Relaxed surfaces of Fe2Pd (Fd-3m)

Miller indices refer to the conventional cell with roughly a = 6.8 Å. A slab's termination, or an adsorbate's site, needn't be the most stable one. Unless it was free, the lattice is the bulk crystal's, which may come from another functional.

A (110) slab (20 Fe and 10 Pd atoms, net moment 61.7 μB), relaxed in r2SCAN with the first 12 atoms held:
30
Lattice="4.8025 0 0 0 6.7918 0 0 0 25.0857" pbc="T T F"
Pd 3.602 0.849 10.742
Fe 0 3.396 10.742
Fe 2.401 3.396 10.742
Pd 1.201 5.943 10.742
Fe 1.201 1.698 11.943
Fe 3.602 5.094 11.943
Fe 0 0 13.143
Fe 2.401 0 13.143
Pd 3.602 2.547 13.143
Pd 1.201 4.245 13.143
Fe 1.201 1.698 14.344
Fe 3.602 5.094 14.344
Fe 1.201 2.111 7.219
Fe 3.602 4.681 7.219
Fe 0 0 8.176
Fe 2.401 0 8.176
Pd 3.602 2.467 8.407
Pd 1.201 4.325 8.407
Fe 1.201 1.636 9.501
Fe 3.602 5.155 9.501
Pd 3.602 0.808 15.487
Fe 0 3.396 15.528
Fe 2.401 3.396 15.528
Pd 1.201 5.984 15.487
Fe 1.201 1.703 16.842
Fe 3.602 5.089 16.842
Pd 3.602 2.475 17.692
Pd 1.201 4.317 17.692
Fe 0 0 17.963
Fe 2.401 0 17.963

A (110) slab (40 Fe and 20 Pd atoms, net moment 122.3 μB), relaxed in r2SCAN:
60
Lattice="6.7918 0 0 0 9.6051 0 0 0 26.2864" pbc="T T F"
Fe 4.701 1.169 7.269
Fe 2.093 8.43 7.287
Fe 0.002 9.603 8.233
Fe 0.012 2.373 8.269
Fe 6.78 4.8 8.272
Fe 6.788 7.227 8.29
Pd 2.485 1.164 8.509
Pd 4.324 3.514 8.52
Pd 2.467 6.094 8.533
Pd 4.313 8.437 8.518
Fe 1.751 3.622 9.363
Fe 5.047 5.99 9.389
Fe 5.157 1.188 9.544
Fe 1.633 8.42 9.566
Fe 3.396 2.397 10.743
Fe 3.398 4.803 10.719
Pd 0.829 1.203 10.793
Pd 5.986 3.61 10.755
Pd 0.8 6.002 10.771
Fe 3.394 7.208 10.757
Pd 5.963 8.4 10.809
Fe 3.395 9.604 10.777
Fe 1.675 3.612 11.88
Fe 5.099 6.005 11.923
Fe 5.094 1.203 11.961
Fe 1.714 8.393 12.002
Pd 2.545 1.201 13.143
Fe 0.007 2.404 13.131
Pd 4.245 3.608 13.115
Fe 6.785 4.806 13.128
Pd 2.551 6.003 13.143
Fe 6.785 7.201 13.159
Pd 4.245 8.399 13.171
Fe 0.007 9.602 13.155
Fe 5.094 1.199 14.325
Fe 1.714 3.614 14.284
Fe 5.099 6.002 14.363
Fe 1.675 8.394 14.407
Fe 3.396 0.004 15.543
Pd 0.829 1.198 15.494
Fe 3.395 2.402 15.51
Pd 5.963 3.606 15.478
Fe 3.394 4.799 15.529
Pd 0.8 6.004 15.515
Pd 5.986 8.396 15.531
Fe 3.398 7.203 15.567
Fe 5.157 1.213 16.742
Fe 1.633 3.586 16.72
Fe 5.047 6.017 16.897
Fe 1.751 8.384 16.924
Pd 2.485 1.237 17.777
Pd 4.313 3.569 17.769
Pd 2.467 5.913 17.753
Pd 4.324 8.493 17.766
Fe 0.012 0.028 18.017
Fe 6.788 4.78 17.997
Fe 6.78 7.207 18.014
Fe 0.002 2.403 18.054
Fe 4.701 1.232 19.017
Fe 2.093 3.576 19

A (311) slab (40 Fe and 20 Pd atoms, net moment 123.1 μB), relaxed in r2SCAN:
60
Lattice="4.8025 0 0 0 15.9282 0 0 0 24.5191" pbc="T T F"
Fe 3.602 1.892 7.316
Fe 3.602 4.153 8.039
Pd 3.602 13.338 8.143
Fe 2.412 15.863 8.059
Fe 4.792 15.863 8.059
Pd 1.201 5.572 8.17
Fe 0.005 8.091 8.246
Fe 2.397 8.091 8.246
Fe 1.201 11.6 8.179
Pd 1.201 2.488 8.394
Pd 3.602 10.489 8.619
Fe 1.201 14.034 9.08
Fe 3.602 6.234 9.212
Pd 3.602 1.842 9.909
Fe 1.201 0.324 10.087
Pd 1.201 9.737 10.054
Fe 2.408 4.353 10.166
Fe 4.796 4.353 10.166
Fe 0.015 12.273 10.212
Fe 2.386 12.273 10.212
Fe 3.602 8.337 10.281
Pd 3.602 14.869 10.45
Pd 1.201 6.924 10.593
Fe 1.201 2.536 11.164
Fe 3.602 10.495 11.296
Pd 1.201 14.106 11.957
Pd 3.602 6.148 12.05
Fe 2.402 0.718 12.162
Fe 4.801 0.718 12.162
Fe 1.201 4.706 12.26
Fe 3.602 12.67 12.26
Fe 2.402 8.694 12.357
Fe 4.801 8.694 12.357
Pd 3.602 3.264 12.469
Pd 1.201 11.234 12.562
Fe 3.602 14.845 13.223
Fe 1.201 6.877 13.355
Pd 1.201 2.488 13.926
Pd 3.602 10.472 14.069
Fe 3.602 1.075 14.239
Fe 0.015 13.067 14.307
Fe 2.386 13.067 14.307
Fe 2.408 5.06 14.353
Fe 4.796 5.06 14.353
Fe 1.201 9.088 14.432
Pd 1.201 15.603 14.465
Pd 3.602 7.57 14.611
Fe 3.602 3.178 15.307
Fe 1.201 11.307 15.439
Pd 3.602 14.852 15.9
Pd 1.201 6.924 16.125
Fe 0.005 1.321 16.273
Fe 2.397 1.321 16.273
Pd 1.201 3.84 16.349
Fe 1.201 13.74 16.34
Pd 3.602 12.003 16.376
Fe 3.602 5.259 16.48
Fe 2.412 9.477 16.46
Fe 4.792 9.477 16.46
Fe 3.602 7.521 17.203

A (111) slab (12 Fe and 6 Pd atoms, net moment 36.8 μB), relaxed in r2SCAN with the first 6 atoms held:
18
Lattice="4.8025 0 0 -2.4013 4.1591 0 0 0 24.5733" pbc="T T F"
Fe 1.201 0.693 11.061
Fe 0 2.773 11.061
Fe 2.401 2.773 11.061
Pd 3.602 0.693 12.532
Fe 1.201 2.08 13.022
Pd -1.201 3.466 13.512
Fe 2.406 0.003 7.177
Fe 4.797 0.003 7.177
Fe 3.602 2.074 7.177
Pd 1.201 2.08 8.521
Fe -1.201 3.466 9.091
Pd 3.602 0.693 9.597
Fe -0.012 1.379 15.002
Fe 2.413 1.379 15.002
Fe 1.201 3.48 15.002
Pd -1.201 3.466 16.361
Fe 3.602 0.693 17.143
Pd 1.201 2.08 17.163

A (100) slab (16 Fe and 8 Pd atoms, net moment 49.5 μB), relaxed in r2SCAN:
24
Lattice="4.8025 0 0 0 4.8025 0 0 0 27.8637" pbc="T T F"
Fe 3.602 2.313 7.438
Pd 1.201 2.301 8.217
Fe 2.431 4.703 8.631
Fe 4.773 4.703 8.631
Pd 3.602 2.297 9.847
Fe 1.201 1.069 10.511
Fe 1.201 3.528 10.509
Pd 3.602 4.701 11.409
Fe 0.013 2.3 12.234
Fe 2.389 2.3 12.234
Pd 1.201 4.699 13.091
Fe 3.602 1.1 13.932
Fe 3.602 3.501 13.932
Pd 1.201 2.298 14.773
Fe 0.013 4.701 15.63
Fe 2.389 4.701 15.63
Pd 3.602 2.299 16.455
Fe 1.201 1.127 17.355
Fe 1.201 3.47 17.352
Pd 3.602 4.699 18.016
Fe 2.431 2.302 19.232
Fe 4.773 2.302 19.232
Pd 1.201 4.703 19.646
Fe 3.602 4.714 20.425

A (211) slab (64 Fe and 32 Pd atoms, net moment 196.5 μB), relaxed in r2SCAN:
96
Lattice="4.8025 0 0 0 23.5276 0 0 0 25.371" pbc="T T F"
Fe 2.416 0.323 7.221
Fe 4.788 0.323 7.221
Fe 1.201 21.673 7.725
Fe 3.602 3.6 7.785
Fe 3.602 15.515 7.828
Fe 1.201 9.837 7.949
Pd 1.201 2.482 8.036
Pd 1.201 5.34 8.091
Pd 1.201 14.382 8.128
Pd 1.201 17.207 8.143
Fe 0.013 7.803 8.451
Fe 2.389 7.803 8.451
Fe 0.026 19.638 8.499
Fe 2.375 19.638 8.499
Fe 1.201 11.929 9.042
Fe 3.602 5.819 9.111
Pd 3.602 22.03 9.063
Pd 3.602 10.208 9.163
Fe 3.602 17.64 9.176
Fe 1.201 23.507 9.2
Pd 3.602 1.427 9.325
Pd 3.602 13.27 9.333
Fe 2.417 3.907 9.932
Fe 4.787 3.907 9.932
Fe 2.415 15.719 9.989
Fe 4.788 15.719 9.989
Fe 3.602 7.789 10.528
Fe 1.201 1.966 10.649
Pd 1.201 9.312 10.559
Fe 3.602 19.585 10.586
Pd 1.201 21.099 10.567
Pd 1.201 6.393 10.66
Fe 1.201 13.744 10.665
Pd 1.201 18.191 10.727
Fe 2.403 11.725 11.195
Fe 4.801 11.725 11.195
Fe 0 23.512 11.304
Fe 2.402 23.512 11.304
Fe 3.602 9.774 11.914
Fe 3.602 21.553 11.943
Pd 3.602 2.455 12.017
Fe 1.201 3.95 12.001
Pd 3.602 5.389 12.009
Pd 3.602 14.24 12.052
Fe 1.201 15.705 12.086
Pd 3.602 17.172 12.069
Fe 0.001 7.829 12.658
Fe 2.4 7.829 12.658
Fe 2.403 19.62 12.713
Fe 4.801 19.62 12.713
Pd 1.201 10.277 13.302
Fe 3.602 11.743 13.285
Pd 1.201 13.209 13.319
Pd 1.201 1.466 13.354
Fe 1.201 5.896 13.428
Pd 1.201 22.06 13.362
Fe 3.602 23.499 13.37
Fe 1.201 17.674 13.457
Fe 0 3.936 14.067
Fe 2.401 3.936 14.067
Fe 0.002 15.724 14.176
Fe 2.4 15.724 14.176
Pd 3.602 9.258 14.644
Fe 3.602 1.955 14.722
Fe 3.602 13.705 14.706
Pd 3.602 21.056 14.711
Pd 3.602 6.35 14.804
Fe 1.201 7.864 14.785
Pd 3.602 18.136 14.812
Fe 1.201 19.66 14.843
Fe 0.016 0.014 15.439
Fe 2.386 0.014 15.439
Fe 0.014 11.73 15.382
Fe 2.387 11.73 15.382
Pd 1.201 2.494 16.046
Pd 1.201 14.179 16.038
Fe 3.602 3.942 16.171
Fe 1.201 9.809 16.195
Pd 1.201 17.241 16.208
Pd 1.201 5.419 16.308
Fe 3.602 15.52 16.329
Fe 1.201 21.63 16.26
Fe 2.427 7.811 16.872
Fe 4.777 7.811 16.872
Fe 2.414 19.646 16.92
Fe 4.79 19.646 16.92
Pd 3.602 10.241 17.228
Pd 3.602 13.067 17.243
Pd 3.602 1.44 17.335
Pd 3.602 22.109 17.28
Fe 3.602 17.612 17.422
Fe 1.201 11.934 17.543
Fe 1.201 0.321 17.586
Fe 3.602 5.776 17.646
Fe 0.015 3.598 18.15
Fe 2.386 3.598 18.15

A (210) slab (56 Fe and 28 Pd atoms, net moment 173.3 μB), relaxed in r2SCAN:
84
Lattice="8.3183 0 0 -2.7728 12.4001 0 0 0 24.9109" pbc="T T F"
Fe 1.871 0.512 7.264
Fe 6.145 0.837 7.285
Fe 4.068 1.932 7.778
Pd 6.969 5.273 7.798
Pd 1.402 11.585 7.766
Fe 4.396 11.204 7.866
Fe 1.397 5.36 7.994
Fe -1.288 7.97 8.009
Pd -1.316 10.679 8.425
Fe 1.965 2.823 8.49
Pd 4.076 4.59 8.481
Fe 0.824 8.938 8.498
Fe 6.156 2.835 8.581
Fe 4.869 8.928 8.626
Pd -0.018 0.976 8.993
Pd 2.806 7.177 9.189
Fe 5.475 6.761 9.305
Fe 2.758 0.697 9.401
Fe -0.017 3.739 9.379
Fe 2.817 9.941 9.357
Pd 5.613 0.324 9.843
Pd 0.007 6.558 9.864
Fe 2.059 4.628 10.141
Fe 4.878 10.824 10.148
Fe 6.224 4.648 10.211
Fe 0.715 10.844 10.168
Pd 4.145 2.744 10.602
Pd -1.391 8.949 10.615
Fe 6.928 2.481 10.913
Fe 1.38 8.691 10.899
Fe -1.37 11.769 10.923
Fe 4.148 5.583 10.972
Pd 1.372 2.173 11.296
Pd 4.172 8.389 11.357
Fe 3.479 0.289 11.712
Fe 7.639 0.31 11.665
Fe 2.068 6.513 11.694
Fe 6.226 6.523 11.7
Pd -0.004 4.65 12.076
Pd 2.775 10.85 12.076
Fe 5.55 1.238 12.449
Fe 2.773 4.34 12.455
Fe -0.005 7.442 12.462
Fe 5.546 10.54 12.455
Pd 5.549 4.03 12.835
Pd -0.002 10.23 12.835
Fe 3.478 2.167 13.217
Fe 7.638 2.157 13.21
Fe 2.066 8.391 13.199
Fe 6.225 8.37 13.246
Pd 1.373 0.291 13.554
Pd 4.174 6.508 13.615
Fe 1.398 3.097 13.939
Fe -1.383 6.199 13.998
Fe 4.142 9.311 13.988
Fe 1.393 12.389 14.012
Pd 1.401 5.936 14.309
Pd 4.164 12.131 14.296
Fe -0.678 4.033 14.7
Fe 2.058 10.236 14.743
Fe 3.486 4.052 14.77
Fe -2.106 10.256 14.763
Pd 5.539 2.122 15.046
Pd -0.068 8.356 15.068
Fe 5.563 4.941 15.532
Fe 2.788 7.983 15.51
Fe 0.07 1.919 15.606
Fe -0.044 11.139 15.554
Pd 2.739 1.503 15.722
Pd 5.563 7.704 15.918
Fe -0.611 5.845 16.33
Fe -2.096 12.152 16.285
Pd 1.469 4.09 16.43
Fe 3.58 5.857 16.421
Fe 1.948 12.142 16.412
Pd 4.088 10.401 16.486
Fe 6.834 0.71 16.902
Fe 4.148 3.32 16.917
Fe -1.623 9.877 17.045
Pd 6.895 3.407 17.113
Fe 1.478 6.748 17.133
Pd 1.371 9.495 17.145
Fe -0.599 7.843 17.626
Fe 3.675 8.168 17.647

A (331) slab (28 Fe and 14 Pd atoms, net moment 86.7 μB), relaxed in r2SCAN with the first 14 atoms held:
42
Lattice="4.8025 0 0 2.4013 10.4669 0 0 0 24.6028" pbc="T T F"
Pd 3.602 1.377 10.841
Fe 3.602 5.784 11.035
Pd 3.602 10.191 11.23
Fe 1.201 2.479 11.814
Fe 2.401 7.712 11.814
Fe 4.803 7.712 11.814
Pd 1.201 5.233 12.399
Fe 6.003 9.641 12.594
Pd 3.602 3.581 12.788
Fe 2.401 1.102 13.373
Fe 4.803 1.102 13.373
Fe 3.602 6.335 13.373
Pd 3.602 9.09 13.957
Fe 1.201 3.03 14.152
Fe 1.201 1.798 7.175
Fe 2.39 6.451 7.18
Fe 4.814 6.451 7.18
Pd 1.201 4.195 7.943
Fe 6.003 8.437 7.911
Pd 3.602 2.442 8.225
Fe 2.403 0.013 8.598
Fe 4.801 0.013 8.598
Fe 3.602 5.131 8.64
Pd 3.602 8.009 9.162
Fe 1.201 1.896 9.488
Pd 6.003 6.366 9.743
Fe 6.003 9.12 10.204
Fe 2.399 3.841 10.29
Fe 4.805 3.841 10.29
Pd 6.003 7.484 14.285
Fe 2.387 4.955 14.917
Fe 4.817 4.955 14.917
Fe 6.003 10.187 14.976
Pd 3.602 2.465 15.393
Fe 3.602 6.922 15.828
Pd 1.201 0.811 15.892
Fe 1.201 3.363 16.608
Fe 2.41 8.863 16.551
Fe 4.794 8.863 16.551
Pd 6.003 6.349 16.819
Fe 3.602 0.647 17.128
Pd 3.602 4.644 17.13
